Relaxed structures from a DFT study of the Si vacancy at the Si core of the basal 90° Shockley partial in SiC (P63mc)

They can include metastable forms and reference structures, such as a clean host or a free molecule. Learned potentials proposed many of the starting structures, and made any amorphous part.

The defect in the dipole's cell (C448Si447, charge +2), relaxed in r2SCAN:
895
Lattice="19.5527 -20.1928 -1.5565 17.7566 20.1928 1.5522 0 0 12.3107" pbc="T T T"
Si 8.976 -2.386 -0.186
C 8.891 -5.504 -0.062
C 17.566 -17.966 -0.006
Si 19.363 -17.341 -0.004
C 19.446 -15.449 -0.007
Si 15.935 -14.794 -0.003
Si 21.238 -14.823 -0.01
C 15.965 -12.907 -0.006
C 21.279 -12.919 -0.014
Si 14.201 -12.28 -0.006
Si 19.508 -12.287 -0.011
Si 24.85 -12.311 -0.022
C 14.201 -10.408 -0.01
C 19.52 -10.394 -0.012
C 24.865 -10.395 -0.019
Si 12.428 -9.792 -0.009
Si 17.741 -9.766 -0.011
Si 23.085 -9.753 -0.016
Si 28.434 -9.766 -0.02
C 12.412 -7.919 -0.016
C 17.723 -7.873 -0.012
C 23.083 -7.835 -0.017
C 28.444 -7.828 -0.016
Si 8.884 -7.352 -0.032
Si 14.172 -7.284 -0.011
Si 19.492 -7.24 -0.014
Si 24.864 -7.196 -0.018
Si 30.239 -7.214 -0.014
C 14.133 -5.407 -0.011
C 19.444 -5.348 -0.015
C 24.847 -5.264 -0.021
C 30.264 -5.284 -0.011
Si 10.646 -4.887 -0.019
Si 5.41 -4.81 -0.02
Si 15.877 -4.749 -0.01
Si 21.206 -4.703 -0.02
Si 32.091 -4.695 -0.009
Si 26.635 -4.626 0.003
C 10.655 -3.057 -0.011
C 5.489 -2.924 -0.018
C 15.779 -2.858 -0.005
C 21.101 -2.806 -0.026
C 32.165 -2.788 -0.008
C 26.619 -2.59 0.016
Si 13.992 -2.255 -0.001
Si 3.789 -2.237 0.012
Si 19.274 -2.198 -0.015
Si 24.693 -2.09 -0.035
Si 30.398 -2.113 -0.007
C 13.79 -0.367 0.023
C 19.079 -0.312 -0.012
C 35.997 -0.304 0
C 4.05 -0.344 0.073
Si 5.931 0.244 0.124
Si 11.994 0.228 0.069
C 27.48 2.115 0.202
C 27.136 0.817 0.892
Si 9.407 0.204 1.2
C 8.072 -3.027 1.362
Si 25.219 0.594 1.378
C 8.967 2.096 1.411
C 20.221 -17.979 1.538
Si 22.034 -17.361 1.539
C 22.113 -15.465 1.531
C 16.797 -15.434 1.535
Si 23.916 -14.851 1.521
Si 18.579 -14.807 1.532
C 13.323 -12.883 1.538
C 18.618 -12.912 1.529
C 23.95 -12.937 1.519
Si 16.853 -12.281 1.531
Si 22.175 -12.294 1.524
C 11.547 -10.413 1.532
C 16.858 -10.399 1.529
C 22.191 -10.39 1.523
C 27.539 -10.405 1.517
Si 9.772 -9.806 1.53
Si 15.083 -9.778 1.53
Si 20.408 -9.76 1.526
Si 25.76 -9.755 1.519
C 9.765 -7.944 1.515
C 15.064 -7.895 1.526
C 20.397 -7.857 1.525
C 25.764 -7.823 1.52
Si 11.53 -7.325 1.528
Si 16.825 -7.257 1.527
Si 22.172 -7.22 1.523
Si 27.548 -7.188 1.523
C 6.257 -5.454 1.518
C 11.511 -5.465 1.529
C 16.777 -5.371 1.527
C 22.133 -5.319 1.518
C 27.555 -5.244 1.528
Si 8.031 -4.876 1.458
Si 13.244 -4.788 1.528
Si 18.53 -4.725 1.524
Si 23.904 -4.66 1.515
Si 29.372 -4.632 1.531
C 2.886 -2.869 1.543
C 13.171 -2.897 1.538
C 18.422 -2.832 1.523
C 23.819 -2.754 1.494
C 29.421 -2.694 1.534
Si 6.373 -2.357 1.527
Si 11.398 -2.312 1.524
Si 16.615 -2.217 1.534
Si 21.965 -2.17 1.507
Si 33.121 -2.176 1.534
C 16.404 -0.331 1.55
C 21.766 -0.284 1.492
C 33.345 -0.283 1.512
Si 19.927 0.334 1.518
Si 35.155 0.337 1.533
Si 29.907 0.432 1.525
C 14.386 2.177 1.546
C 19.736 2.222 1.534
Si 5.178 2.797 1.545
Si 10.753 2.756 1.513
Si 16.156 2.822 1.541
Si 21.47 2.873 1.536
C 5.244 4.699 1.535
C 10.687 4.66 1.528
C 16.069 4.713 1.539
C 21.397 4.753 1.545
Si 7.053 5.307 1.506
Si 12.468 5.314 1.536
Si 17.836 5.357 1.541
C 7.075 7.231 1.523
C 12.443 7.227 1.538
C 17.798 7.252 1.543
Si 10.654 7.851 1.534
Si 16.012 7.87 1.541
Si 21.338 7.894 1.547
C 10.658 9.773 1.538
C 16.007 9.766 1.543
C 21.328 9.768 1.545
C 26.644 9.775 1.545
Si 14.23 10.4 1.542
Si 19.557 10.399 1.544
Si 24.867 10.387 1.545
C 14.251 12.309 1.545
C 19.572 12.289 1.545
C 24.867 12.252 1.538
Si 16.042 12.929 1.546
Si 21.348 12.901 1.544
C 16.095 14.825 1.55
C 21.389 14.782 1.545
Si 27.625 -2.023 1.573
C 11.158 -0.422 1.59
C 1.336 -0.316 1.556
C 28.041 -0.051 1.619
Si 3.148 0.304 1.57
Si 14.576 0.285 1.578
C 3.346 2.195 1.553
C 30.086 2.298 1.593
C 24.909 2.4 1.553
Si 31.861 2.901 1.562
C 26.667 4.845 1.585
C 31.914 4.777 1.557
Si 23.14 5.416 1.559
Si 28.427 5.457 1.566
C 23.117 7.288 1.554
C 28.424 7.315 1.553
Si 26.651 7.92 1.558
Si 17.893 15.45 1.551
C 18.001 17.347 1.558
Si 16.255 17.994 1.556
Si 26.63 3.014 1.681
C 6.744 -0.522 1.76
C 8.277 -0.526 2.47
Si 8.809 -2.357 2.905
Si 8.883 -7.339 3.049
C 8.88 -5.48 3.022
Si 10.62 -4.832 3.05
C 21.101 -2.808 3.046
C 26.581 -2.662 3.047
Si 24.7 -2.102 3.02
C 24.49 -0.209 2.951
C 30.778 -0.245 3.016
Si 22.59 0.376 3.022
Si 7.94 2.718 2.97
C 7.951 4.643 3.024
C 17.561 -17.965 3.076
Si 19.359 -17.34 3.076
C 19.444 -15.448 3.072
Si 15.945 -14.782 3.076
Si 21.236 -14.822 3.068
C 15.972 -12.9 3.072
C 21.278 -12.919 3.064
Si 14.207 -12.275 3.077
Si 19.507 -12.287 3.067
Si 24.852 -12.312 3.055
C 14.205 -10.406 3.072
C 19.519 -10.394 3.066
C 24.866 -10.395 3.058
Si 12.431 -9.795 3.071
Si 17.74 -9.766 3.068
Si 23.084 -9.755 3.062
Si 28.432 -9.761 3.058
C 12.419 -7.929 3.063
C 17.723 -7.873 3.066
C 23.08 -7.839 3.061
C 28.441 -7.821 3.063
Si 14.174 -7.285 3.064
Si 19.491 -7.24 3.064
Si 24.86 -7.195 3.059
Si 30.234 -7.203 3.067
C 14.137 -5.408 3.063
C 19.443 -5.348 3.062
C 24.839 -5.275 3.052
C 30.257 -5.273 3.073
Si 5.41 -4.816 3.067
Si 15.877 -4.747 3.066
Si 21.206 -4.703 3.056
Si 32.088 -4.696 3.072
Si 26.623 -4.609 3.059
C 5.495 -2.939 3.074
C 10.577 -2.937 3.055
C 15.777 -2.853 3.071
C 32.171 -2.798 3.078
Si 3.784 -2.246 3.083
Si 13.983 -2.248 3.081
Si 19.275 -2.197 3.058
Si 30.408 -2.107 3.079
C 13.706 -0.366 3.135
C 3.968 -0.348 3.113
C 19.074 -0.312 3.051
C 35.987 -0.301 3.084
Si 5.764 0.241 3.148
Si 0.497 0.323 3.099
Si 17.26 0.313 3.073
Si 32.547 0.362 3.057
C 6.064 2.132 3.068
C 11.664 2.12 3.083
C 17.077 2.205 3.075
C 22.358 2.253 3.076
C 32.699 2.252 3.091
Si 13.454 2.782 3.086
Si 18.827 2.846 3.072
Si 24.061 2.941 3.111
Si 34.48 2.871 3.087
Si 29.278 3.02 3.122
C 13.377 4.681 3.077
C 18.742 4.731 3.078
C 24.029 4.805 3.106
C 29.297 4.858 3.103
Si 9.757 5.277 3.062
Si 15.156 5.335 3.079
Si 20.497 5.379 3.083
Si 31.07 5.442 3.096
Si 25.776 5.453 3.13
C 9.756 7.209 3.072
C 15.122 7.239 3.08
C 20.463 7.265 3.085
C 25.77 7.311 3.1
Si 7.976 7.861 3.066
Si 13.332 7.859 3.079
Si 18.681 7.881 3.082
Si 23.991 7.911 3.092
Si 29.309 7.921 3.093
C 13.332 9.768 3.08
C 18.672 9.767 3.082
C 23.984 9.772 3.084
Si 11.554 10.415 3.079
Si 16.898 10.4 3.082
Si 22.21 10.395 3.084
C 11.57 12.344 3.083
C 16.919 12.298 3.084
C 22.217 12.273 3.082
Si 13.37 12.948 3.083
Si 18.701 12.92 3.085
Si 23.991 12.871 3.076
C 18.753 14.809 3.088
C 13.413 14.851 3.086
Si 20.54 15.429 3.086
Si 15.226 15.465 3.089
C 15.325 17.365 3.093
Si 18.91 17.98 3.098
Si 11.824 0.219 3.184
C 27.522 2.416 3.204
Si 27.858 0.62 3.502
Si 8.34 0.214 4.293
C 8.058 -3.006 4.496
C 21.719 -0.286 4.549
Si 29.98 0.541 4.492
C 8.795 2.082 4.501
C 20.218 -17.978 4.614
Si 22.03 -17.359 4.614
C 22.111 -15.463 4.606
C 16.794 -15.437 4.615
Si 18.577 -14.809 4.612
Si 23.914 -14.849 4.596
C 13.318 -12.893 4.615
C 18.618 -12.914 4.608
C 23.95 -12.936 4.594
Si 16.853 -12.282 4.612
Si 22.175 -12.295 4.601
C 11.548 -10.413 4.611
C 16.858 -10.399 4.609
C 22.19 -10.392 4.601
C 27.538 -10.406 4.593
Si 9.772 -9.809 4.606
Si 15.083 -9.775 4.61
Si 20.408 -9.76 4.604
Si 25.759 -9.754 4.597
C 9.766 -7.947 4.588
C 15.064 -7.892 4.606
C 20.396 -7.857 4.603
C 25.761 -7.825 4.598
Si 11.529 -7.323 4.593
Si 16.825 -7.256 4.605
Si 22.171 -7.221 4.6
Si 27.542 -7.179 4.602
C 6.258 -5.461 4.599
C 11.51 -5.46 4.583
C 16.778 -5.37 4.605
C 22.132 -5.319 4.596
C 27.534 -5.237 4.608
Si 8.022 -4.867 4.558
Si 13.251 -4.799 4.602
Si 18.531 -4.724 4.601
Si 23.906 -4.663 4.589
Si 29.339 -4.607 4.604
C 2.888 -2.863 4.623
C 13.186 -2.919 4.61
C 18.424 -2.83 4.6
C 23.822 -2.754 4.57
C 29.334 -2.63 4.604
Si 11.418 -2.365 4.624
Si 6.377 -2.298 4.61
Si 16.618 -2.216 4.608
Si 21.959 -2.167 4.582
Si 33.123 -2.176 4.612
C 1.349 -0.316 4.647
C 16.42 -0.33 4.613
C 33.331 -0.282 4.617
Si 14.602 0.287 4.634
Si 19.905 0.333 4.583
Si 35.145 0.338 4.625
Si 25.122 0.402 4.589
C 3.36 2.19 4.638
C 14.402 2.18 4.618
C 19.723 2.222 4.609
C 24.957 2.295 4.638
C 30.125 2.384 4.644
Si 10.683 2.683 4.596
Si 5.198 2.782 4.629
Si 16.163 2.825 4.615
Si 21.458 2.872 4.613
Si 31.886 2.936 4.633
C 10.654 4.62 4.607
C 5.251 4.689 4.615
C 16.073 4.714 4.616
C 21.393 4.754 4.621
C 31.931 4.804 4.632
Si 7.06 5.293 4.586
Si 12.451 5.294 4.613
Si 17.839 5.358 4.617
Si 23.135 5.425 4.634
C 7.077 7.224 4.601
C 12.434 7.216 4.615
C 17.8 7.253 4.62
C 23.115 7.294 4.63
C 28.424 7.318 4.635
Si 10.651 7.852 4.611
Si 16.013 7.87 4.618
Si 21.337 7.896 4.624
Si 26.65 7.918 4.64
C 10.656 9.775 4.614
C 16.007 9.766 4.62
C 21.327 9.77 4.622
C 26.642 9.774 4.623
Si 14.231 10.403 4.619
Si 19.556 10.399 4.622
Si 24.868 10.389 4.622
C 14.252 12.312 4.621
C 19.571 12.288 4.623
C 24.868 12.256 4.615
Si 16.043 12.93 4.623
Si 21.347 12.901 4.622
C 16.095 14.826 4.626
C 21.388 14.781 4.623
Si 17.893 15.452 4.628
C 18 17.351 4.635
Si 16.252 17.995 4.634
Si 27.391 -2.064 4.658
C 6.593 -0.402 4.689
Si 3.175 0.299 4.671
Si 26.655 3.002 4.723
C 26.657 4.848 4.674
Si 28.422 5.457 4.652
C 11.029 -0.535 4.834
C 26.895 -0.228 4.805
C 9.486 -0.554 5.51
Si 8.976 -2.386 5.97
Si 21.237 -14.824 6.147
C 15.963 -12.91 6.15
C 21.278 -12.92 6.142
Si 19.508 -12.288 6.146
Si 24.85 -12.311 6.132
C 14.202 -10.407 6.149
C 19.519 -10.395 6.144
C 24.864 -10.396 6.136
Si 12.428 -9.792 6.149
Si 17.741 -9.766 6.146
Si 23.082 -9.756 6.139
Si 28.433 -9.764 6.133
C 12.413 -7.919 6.14
C 17.723 -7.873 6.144
C 23.077 -7.841 6.139
C 28.441 -7.829 6.136
Si 8.884 -7.352 6.124
Si 14.172 -7.284 6.145
Si 19.491 -7.24 6.142
Si 24.856 -7.2 6.136
Si 30.236 -7.212 6.131
C 8.892 -5.504 6.094
C 14.134 -5.407 6.145
C 19.442 -5.348 6.14
C 24.831 -5.282 6.137
C 30.26 -5.29 6.127
Si 10.646 -4.887 6.137
Si 5.409 -4.811 6.136
Si 15.878 -4.748 6.145
Si 21.205 -4.703 6.134
Si 32.083 -4.694 6.14
C 10.656 -3.057 6.145
C 5.489 -2.924 6.138
C 15.782 -2.856 6.149
C 21.099 -2.805 6.127
C 32.156 -2.785 6.139
Si 19.273 -2.195 6.138
Si 24.643 -2.114 6.144
Si 30.373 -2.116 6.126
C 19.071 -0.31 6.138
C 24.229 -0.261 6.073
C 30.601 -0.22 6.104
Si 22.486 0.357 6.11
Si 32.477 0.373 6.142
C 11.691 2.121 6.139
C 22.343 2.25 6.146
Si 7.951 2.722 6.089
Si 13.467 2.793 6.149
C 7.955 4.646 6.123
Si 9.758 5.281 6.142
C 9.757 7.211 6.148
Si 7.976 7.861 6.142
C 17.559 -17.968 6.154
Si 19.359 -17.342 6.154
C 19.444 -15.45 6.151
Si 15.93 -14.798 6.153
Si 14.201 -12.279 6.153
Si 26.616 -4.623 6.166
C 26.565 -2.686 6.223
Si 13.993 -2.254 6.154
Si 3.789 -2.237 6.168
C 13.794 -0.366 6.178
C 4.05 -0.344 6.229
C 35.988 -0.303 6.16
Si 11.995 0.228 6.224
Si 0.488 0.324 6.174
Si 17.249 0.313 6.156
C 6.095 2.142 6.184
C 17.071 2.204 6.157
C 32.68 2.253 6.171
Si 18.823 2.844 6.153
Si 24.053 2.946 6.156
Si 34.471 2.868 6.169
Si 29.258 2.951 6.201
C 13.383 4.688 6.152
C 18.741 4.73 6.157
C 24.024 4.809 6.167
C 29.286 4.817 6.186
Si 15.159 5.338 6.154
Si 20.496 5.378 6.161
Si 25.775 5.45 6.206
Si 31.058 5.425 6.173
C 15.123 7.24 6.156
C 20.463 7.265 6.163
C 25.768 7.311 6.184
Si 13.333 7.858 6.153
Si 18.681 7.881 6.16
Si 23.991 7.91 6.171
Si 29.309 7.92 6.173
C 13.333 9.766 6.155
C 18.672 9.767 6.161
C 23.983 9.773 6.162
Si 11.555 10.413 6.153
Si 16.898 10.4 6.16
Si 22.21 10.394 6.161
C 11.572 12.337 6.154
C 16.919 12.299 6.162
C 22.217 12.272 6.16
Si 13.37 12.947 6.16
Si 18.701 12.92 6.162
Si 23.992 12.868 6.156
C 13.414 14.849 6.164
C 18.753 14.811 6.165
Si 20.54 15.432 6.165
Si 15.225 15.466 6.165
C 15.326 17.366 6.171
Si 18.911 17.981 6.178
Si 5.931 0.244 6.279
C 27.505 2.358 6.262
Si 27.15 0.548 6.531
Si 9.408 0.204 7.355
C 8.073 -3.027 7.517
Si 25.053 0.543 7.523
Si 8.031 -4.876 7.614
C 8.967 2.096 7.566
C 20.22 -17.98 7.694
Si 22.034 -17.362 7.694
C 22.113 -15.465 7.686
C 16.79 -15.439 7.692
Si 23.915 -14.851 7.677
Si 18.575 -14.81 7.688
C 13.317 -12.898 7.692
C 18.616 -12.915 7.685
C 23.95 -12.937 7.674
Si 16.85 -12.285 7.688
Si 22.175 -12.296 7.68
C 11.547 -10.418 7.689
C 16.857 -10.402 7.685
C 22.19 -10.392 7.679
C 27.539 -10.408 7.672
Si 9.773 -9.808 7.686
Si 15.082 -9.78 7.687
Si 20.407 -9.762 7.682
Si 25.759 -9.758 7.674
C 9.766 -7.945 7.67
C 15.064 -7.897 7.683
C 20.394 -7.86 7.681
C 25.762 -7.83 7.675
Si 11.531 -7.325 7.684
Si 16.825 -7.257 7.683
Si 22.167 -7.225 7.677
Si 27.549 -7.198 7.678
C 6.257 -5.455 7.673
C 11.512 -5.465 7.685
C 16.778 -5.371 7.683
C 22.125 -5.325 7.676
C 27.558 -5.267 7.685
Si 13.245 -4.787 7.683
Si 18.531 -4.724 7.68
Si 23.894 -4.675 7.671
Si 29.387 -4.667 7.677
C 2.885 -2.869 7.699
C 13.172 -2.897 7.693
C 18.423 -2.83 7.68
C 23.79 -2.777 7.674
C 29.451 -2.766 7.683
Si 6.373 -2.357 7.682
Si 11.399 -2.311 7.679
Si 16.616 -2.216 7.69
Si 21.942 -2.17 7.673
Si 33.115 -2.178 7.683
Si 27.666 -2.1 7.721
C 11.159 -0.421 7.745
C 1.335 -0.316 7.71
C 16.407 -0.33 7.708
C 21.699 -0.289 7.669
C 33.317 -0.283 7.679
Si 3.148 0.303 7.725
Si 14.578 0.285 7.734
Si 19.897 0.332 7.684
Si 35.14 0.337 7.694
Si 29.868 0.397 7.708
C 3.346 2.195 7.709
C 14.386 2.177 7.702
C 19.725 2.222 7.691
C 30.061 2.278 7.735
C 24.898 2.388 7.707
Si 5.178 2.797 7.7
Si 10.753 2.756 7.668
Si 16.155 2.822 7.697
Si 21.46 2.872 7.688
Si 31.84 2.89 7.714
C 5.244 4.699 7.69
C 10.687 4.66 7.683
C 16.069 4.712 7.695
C 21.394 4.754 7.701
C 31.908 4.771 7.711
Si 7.053 5.307 7.662
Si 12.469 5.314 7.691
Si 17.836 5.357 7.696
Si 23.138 5.418 7.709
Si 28.421 5.45 7.725
C 7.075 7.231 7.678
C 12.443 7.227 7.693
C 17.798 7.251 7.698
C 23.117 7.289 7.708
C 28.423 7.312 7.711
Si 10.654 7.851 7.689
Si 16.012 7.87 7.697
Si 21.338 7.894 7.703
Si 26.65 7.914 7.719
C 10.657 9.773 7.691
C 16.007 9.765 7.698
C 21.328 9.768 7.7
C 26.643 9.772 7.703
Si 14.23 10.4 7.696
Si 19.557 10.399 7.7
Si 24.867 10.385 7.701
C 14.251 12.309 7.698
C 19.572 12.289 7.701
C 24.867 12.251 7.694
Si 16.042 12.929 7.7
Si 21.348 12.901 7.699
C 16.094 14.825 7.703
C 21.389 14.782 7.7
Si 17.892 15.451 7.705
C 17.999 17.348 7.713
Si 16.252 17.994 7.71
Si 26.646 2.981 7.793
C 26.661 4.833 7.758
C 6.745 -0.522 7.915
C 28.095 -0.249 7.91
C 8.277 -0.526 8.625
Si 8.81 -2.357 9.06
C 24.407 -0.234 9.117
Si 7.94 2.718 9.125
C 17.558 -17.968 9.229
Si 19.357 -17.342 9.23
C 19.442 -15.45 9.227
Si 15.933 -14.794 9.232
Si 21.235 -14.822 9.223
C 15.965 -12.909 9.228
C 21.277 -12.919 9.22
Si 14.2 -12.287 9.231
Si 19.507 -12.288 9.223
Si 24.852 -12.313 9.21
C 14.203 -10.414 9.228
C 19.519 -10.395 9.222
C 24.866 -10.397 9.214
Si 12.431 -9.798 9.225
Si 17.74 -9.768 9.223
Si 23.084 -9.757 9.217
Si 28.433 -9.768 9.213
C 12.419 -7.93 9.218
C 17.722 -7.874 9.222
C 23.079 -7.84 9.216
C 28.444 -7.833 9.219
Si 8.884 -7.339 9.204
Si 14.174 -7.285 9.22
Si 19.49 -7.241 9.22
Si 24.859 -7.204 9.213
Si 30.241 -7.223 9.22
C 8.88 -5.48 9.177
C 14.137 -5.408 9.218
C 19.441 -5.349 9.219
C 24.838 -5.28 9.211
C 30.271 -5.303 9.225
Si 5.41 -4.816 9.222
Si 10.62 -4.831 9.205
Si 15.877 -4.747 9.222
Si 21.203 -4.705 9.215
Si 26.627 -4.65 9.209
Si 32.097 -4.705 9.224
C 5.495 -2.939 9.229
C 10.578 -2.937 9.21
C 15.777 -2.853 9.227
C 21.094 -2.81 9.215
C 32.182 -2.805 9.231
C 26.601 -2.669 9.216
Si 3.784 -2.247 9.238
Si 13.983 -2.248 9.237
Si 19.27 -2.197 9.222
Si 24.678 -2.11 9.183
Si 30.425 -2.133 9.207
C 19.071 -0.312 9.226
C 30.727 -0.255 9.215
C 35.986 -0.303 9.237
Si 17.258 0.313 9.238
Si 22.555 0.367 9.185
Si 32.514 0.359 9.232
C 6.064 2.132 9.223
C 11.664 2.12 9.239
C 17.076 2.205 9.234
C 32.678 2.245 9.25
C 22.35 2.25 9.229
Si 13.454 2.781 9.242
Si 18.826 2.846 9.23
Si 34.467 2.866 9.244
Si 24.047 2.958 9.24
C 7.952 4.643 9.179
C 13.377 4.681 9.233
C 18.742 4.731 9.235
Si 9.757 5.277 9.217
Si 15.156 5.335 9.235
Si 20.496 5.379 9.238
Si 31.056 5.422 9.25
C 9.757 7.209 9.227
C 15.122 7.239 9.235
C 20.463 7.265 9.24
Si 7.976 7.86 9.22
Si 13.333 7.858 9.234
Si 18.681 7.881 9.237
Si 23.993 7.905 9.249
Si 29.307 7.913 9.25
C 13.332 9.766 9.235
C 18.672 9.767 9.238
C 23.985 9.769 9.24
Si 11.555 10.413 9.231
Si 16.898 10.4 9.237
Si 22.211 10.393 9.239
C 11.57 12.339 9.231
C 16.918 12.299 9.239
C 22.218 12.271 9.237
Si 13.37 12.946 9.235
Si 18.7 12.92 9.24
Si 23.991 12.87 9.232
C 13.412 14.85 9.236
C 18.752 14.81 9.243
Si 20.539 15.429 9.241
Si 15.224 15.466 9.241
C 15.322 17.367 9.246
C 13.707 -0.366 9.291
C 3.968 -0.348 9.267
Si 5.764 0.241 9.303
Si 11.824 0.219 9.34
Si 0.496 0.321 9.253
Si 29.253 2.964 9.274
C 24.023 4.814 9.26
C 29.283 4.819 9.26
Si 25.78 5.432 9.289
C 25.771 7.297 9.265
Si 18.909 17.98 9.253
C 27.51 2.325 9.37
Si 27.606 0.438 9.661
Si 8.34 0.214 10.448
Si 25.21 0.488 10.619
C 27.539 -10.408 10.75
C 9.767 -7.947 10.743
Si 11.529 -7.323 10.747
C 11.51 -5.46 10.738
Si 8.022 -4.867 10.712
Si 23.908 -4.661 10.748
C 8.058 -3.006 10.651
C 23.83 -2.752 10.739
Si 21.962 -2.171 10.746
C 21.751 -0.288 10.736
Si 29.873 0.476 10.698
C 8.795 2.082 10.657
Si 7.061 5.293 10.741
C 20.22 -17.978 10.767
Si 22.031 -17.359 10.768
C 22.112 -15.463 10.76
C 16.792 -15.439 10.769
Si 18.576 -14.81 10.766
Si 23.915 -14.849 10.752
C 13.309 -12.91 10.771
C 18.616 -12.914 10.763
C 23.95 -12.936 10.75
Si 16.851 -12.284 10.765
Si 22.175 -12.295 10.757
C 11.548 -10.417 10.764
C 16.857 -10.401 10.763
C 22.191 -10.39 10.757
Si 9.773 -9.808 10.76
Si 15.082 -9.778 10.763
Si 20.408 -9.76 10.759
Si 25.76 -9.758 10.752
C 15.063 -7.894 10.76
C 20.397 -7.856 10.758
C 25.763 -7.826 10.754
Si 16.825 -7.257 10.76
Si 22.173 -7.22 10.755
Si 27.548 -7.198 10.757
C 6.258 -5.461 10.754
C 16.776 -5.371 10.76
C 22.136 -5.318 10.753
C 27.55 -5.244 10.762
Si 13.25 -4.799 10.757
Si 18.529 -4.726 10.758
Si 29.375 -4.665 10.756
C 2.888 -2.864 10.778
C 13.186 -2.919 10.765
C 18.42 -2.832 10.76
C 29.402 -2.69 10.756
Si 11.418 -2.365 10.779
Si 6.377 -2.298 10.765
Si 27.559 -2.285 10.757
Si 16.616 -2.217 10.766
Si 33.127 -2.179 10.768
C 6.593 -0.402 10.844
C 1.351 -0.316 10.8
C 16.417 -0.331 10.774
C 33.336 -0.286 10.77
Si 3.176 0.299 10.825
Si 14.601 0.287 10.792
Si 19.917 0.333 10.757
Si 35.147 0.336 10.778
C 3.361 2.189 10.792
C 14.402 2.18 10.775
C 19.729 2.222 10.769
C 24.927 2.328 10.774
C 30.079 2.323 10.804
Si 10.683 2.683 10.752
Si 5.198 2.782 10.784
Si 16.163 2.825 10.772
Si 21.462 2.873 10.767
Si 31.856 2.908 10.791
C 10.654 4.619 10.763
C 5.251 4.689 10.77
C 16.073 4.714 10.772
C 21.393 4.754 10.778
C 31.912 4.78 10.788
Si 12.451 5.294 10.769
Si 17.839 5.358 10.774
Si 23.132 5.428 10.788
Si 28.421 5.429 10.807
C 7.078 7.223 10.756
C 12.435 7.215 10.77
C 17.799 7.253 10.776
C 23.112 7.295 10.787
C 28.422 7.297 10.792
Si 10.652 7.851 10.766
Si 16.013 7.87 10.774
Si 21.335 7.897 10.78
Si 26.652 7.914 10.794
C 10.658 9.773 10.77
C 16.007 9.766 10.775
C 21.327 9.77 10.778
C 26.644 9.77 10.779
Si 14.23 10.402 10.773
Si 19.556 10.4 10.777
Si 24.869 10.387 10.777
C 14.25 12.312 10.775
C 19.571 12.289 10.778
C 24.868 12.255 10.77
Si 16.042 12.93 10.778
Si 21.347 12.9 10.777
C 16.094 14.826 10.78
C 21.388 14.78 10.778
Si 17.893 15.452 10.783
C 17.998 17.351 10.79
Si 16.25 17.994 10.788
Si 26.642 2.931 10.89
C 26.667 4.793 10.85
C 11.028 -0.535 10.989
C 9.486 -0.554 11.665
C 24.462 -0.216 12.202
Si 7.951 2.722 12.245
C 30.626 -0.229 12.261
Si 0.493 0.323 12.327
Si 17.252 0.312 12.315
Si 22.588 0.374 12.257
Si 32.491 0.367 12.292
C 6.095 2.142 12.339
C 11.69 2.121 12.295
C 17.075 2.204 12.313
C 32.678 2.249 12.325
C 22.361 2.253 12.302
Si 13.466 2.794 12.305
Si 18.827 2.844 12.309
Si 34.471 2.866 12.321
Si 24.055 2.961 12.311
C 7.955 4.646 12.279
C 13.382 4.688 12.308
C 18.742 4.73 12.313
C 24.025 4.815 12.323
C 29.262 4.769 12.346
Si 9.758 5.281 12.297
Si 15.159 5.338 12.309
Si 20.497 5.378 12.317
Si 31.046 5.402 12.33
C 9.757 7.211 12.304
C 15.123 7.24 12.312
C 20.463 7.265 12.318
C 25.769 7.308 12.334
Si 7.976 7.86 12.298
Si 13.334 7.857 12.308
Si 18.681 7.881 12.316
Si 23.991 7.91 12.325
Si 29.306 7.916 12.324
C 13.333 9.765 12.311
C 18.672 9.767 12.316
C 23.984 9.771 12.317
Si 11.556 10.41 12.311
Si 16.898 10.4 12.315
Si 22.21 10.394 12.316
C 11.574 12.334 12.316
C 16.918 12.299 12.317
C 22.218 12.272 12.315
Si 13.372 12.944 12.317
Si 18.701 12.92 12.317
Si 23.992 12.868 12.311
C 13.417 14.848 12.321
C 18.752 14.811 12.32
Si 20.54 15.432 12.32
Si 15.228 15.464 12.322
C 15.329 17.364 12.328
Si 18.911 17.981 12.333
Si 29.246 2.886 12.374
Si 25.775 5.45 12.354
